Relaxed surfaces of FeNi2RuO6 (R3)

Miller indices refer to the conventional cell with roughly a = 5.0 Å, c = 13.8 Å. A slab's termination, or an adsorbate's site, needn't be the most stable one. Unless it was free, the lattice is the bulk crystal's, which may come from another functional.

A (0001) slab (3 Fe, 6 Ni, 18 O and 3 Ru atoms, net moment 6.3 μB), relaxed in r2SCAN+U with the first 10 atoms held:
30
Lattice="5.0469 0 0 -2.5235 4.3708 0 0 0 27.6151" pbc="T T F"
Fe 0 2.914 11.8
O 1.605 0.053 12.632
O 4.199 1.363 12.632
O 1.767 2.954 12.632
Ru 2.523 1.457 13.612
Ni 0 0 14.015
O 3.265 0.168 14.912
O 1.036 1.459 14.912
O 3.269 2.744 14.912
Ni 0 2.914 15.815
O 1.767 0.001 8.029
O 4.162 1.53 8.029
O 1.641 2.84 8.029
Fe 0 0 8.603
Ru 0 2.914 8.957
Ni 2.523 1.457 9.271
O 0.718 1.53 10.239
O -1.558 2.984 10.239
O 0.84 4.228 10.239
Ni 0 0 11.354
Fe 2.523 1.457 16.452
O -0.758 1.477 17.221
O 1.624 2.976 17.221
O -0.865 4.289 17.221
Ru 0 0 18.34
Ni 0 2.914 18.496
O 0.743 1.356 19.46
O -1.721 3.049 19.46
O 0.978 4.336 19.46
Ni 2.523 1.457 19.931

A (10-14) slab (4 Fe, 8 Ni, 24 O and 4 Ru atoms, net moment 8.4 μB), relaxed in r2SCAN+U with the first 18 atoms held:
40
Lattice="5.0469 0 0 0 7.4182 0 0 0 25.1938" pbc="T T F"
O 3.265 6.578 10.713
O 1.767 2.979 10.78
Ru 2.523 4.761 10.937
Ni 2.523 0.995 11.009
Fe 0 2.496 11.459
Ni 0 6.155 11.522
O 0.746 0.57 11.824
O 4.199 4.229 11.764
O 3.56 1.579 12.619
O 1.605 5.258 12.575
O 0.742 2.594 13.418
O 4.29 6.412 13.484
Ru 0 0.777 13.641
Ni 0 4.429 13.713
Ni 2.523 2.171 14.226
Fe 2.523 5.929 14.163
O 1.675 0.244 14.469
O 3.269 4.004 14.528
O 3.519 1.953 7.213
O 0.669 3.131 8.055
O 4.337 6.876 8.052
Ru 4.887 1.383 8.211
Ni 5.01 4.887 8.449
Ni 2.435 2.691 8.793
O 1.661 0.777 8.948
Fe 2.653 6.589 8.868
O 3.187 4.573 9.019
O 4.1 1.816 9.866
O 1.044 5.583 9.891
O 4.092 1.243 15.252
O 1.044 5.056 15.317
O 1.756 2.402 16.177
O 3.285 6.076 16.207
Ni 2.344 0.404 16.359
Ru 2.529 4.22 16.428
Fe 0.021 1.92 16.772
Ni 0.068 5.759 16.93
O 4.077 3.468 17.192
O 0.624 0.218 17.291
O 1.531 4.743 17.838

A (01-12) slab (3 Fe, 6 Ni, 18 O and 3 Ru atoms, net moment 6 μB), relaxed in r2SCAN+U with the first 10 atoms held:
30
Lattice="5.0469 0 0 0 5.4367 0 0 0 24.147" pbc="T T F"
O 1.675 1.686 10.9
O 0.746 4.35 10.956
Ru 0 2.563 11.346
Ni 2.523 5.204 11.297
O 4.128 0.984 12.006
O 3.56 3.662 12.041
Ni 2.523 2.122 12.792
Fe 0 4.908 12.835
O 0.742 2.969 13.131
O 1.767 0.196 13.247
O 3.376 1.172 7.241
O 4.15 3.912 7.172
Ni 5.003 2.145 7.707
Ru 2.727 4.934 7.739
O 1.087 0.587 8.274
O 1.608 3.345 8.255
Fe 2.468 1.87 9.138
Ni 0.086 4.479 9.082
O 4.266 2.557 9.54
O 3.328 5.312 9.478
O 3.296 2.022 14.59
O 4.203 4.8 14.556
Ni 0.043 2.862 15.032
Ru 2.532 0.241 15.09
O 1.059 1.313 15.824
O 1.63 4.079 15.766
Fe 2.744 2.594 16.424
Ni 5 5.164 16.427
O 3.304 0.688 16.778
O 4.297 3.395 16.869

A (10-17) slab (6 Fe, 12 Ni, 36 O and 6 Ru atoms, net moment 12 μB), relaxed in r2SCAN+U with the first 24 atoms held:
60
Lattice="5.0469 0 0 -2.5235 11.1838 0 0 0 26.0447" pbc="T T F"
O -0.848 4.55 11.122
Ni 2.523 1.23 11.171
Fe 0 2.794 11.244
O 0.742 10.561 11.328
O 1.605 5.744 11.659
Ru 0 8.852 11.984
O 0.746 1.014 12.064
Ni 2.523 10.346 12.214
O -0.757 7.085 12.263
O 3.56 2.185 12.591
O 1.675 8.535 12.915
Ni 0 5.215 12.964
Fe 2.523 6.78 13.038
O 0.742 3.363 13.121
O -0.918 9.73 13.453
Ru 0 1.654 13.778
O 3.269 5 13.858
Ni 2.523 3.148 14.008
O 1.767 11.07 14.056
O 1.036 6.171 14.385
O 1.675 1.337 14.709
Ni 2.523 9.201 14.758
Fe 0 10.766 14.832
O 3.265 7.349 14.915
O 3.535 1.126 7.275
O 0.719 2.43 7.77
Ni 0.011 4.137 8.017
Ru -0.147 0.825 8.381
O 3.263 4.064 8.505
Ni 2.464 2.251 8.656
O 1.833 10.108 8.67
O 0.966 5.357 9.032
O 1.669 0.444 9.236
Fe 0.149 10.084 9.534
O 3.268 6.617 9.593
Ni 2.502 8.357 9.552
O 4.135 1.667 9.883
Ru 2.522 4.915 10.062
O 0.679 8.215 10.2
O 1.753 3.067 10.444
Ni -0.009 6.32 10.466
O -1.475 9.391 10.793
O 4.084 2.525 15.222
Ru 2.53 5.631 15.565
O 0.848 8.949 15.777
O 1.755 3.864 15.862
Ni -0.029 7.074 15.953
O -1.573 10.233 16.174
Ni 2.306 2 16.497
Fe -0.001 3.542 16.521
O -0.92 5.185 16.526
O 3.213 0.31 16.724
O 1.64 6.531 17.009
Fe 2.352 8.22 17.37
O 0.587 2.065 17.472
Ru -0.102 9.816 17.489
Ni -0.039 0.189 17.617
O -0.875 8.039 17.614
O 1.553 9.556 18.376
O -1.035 10.715 18.729
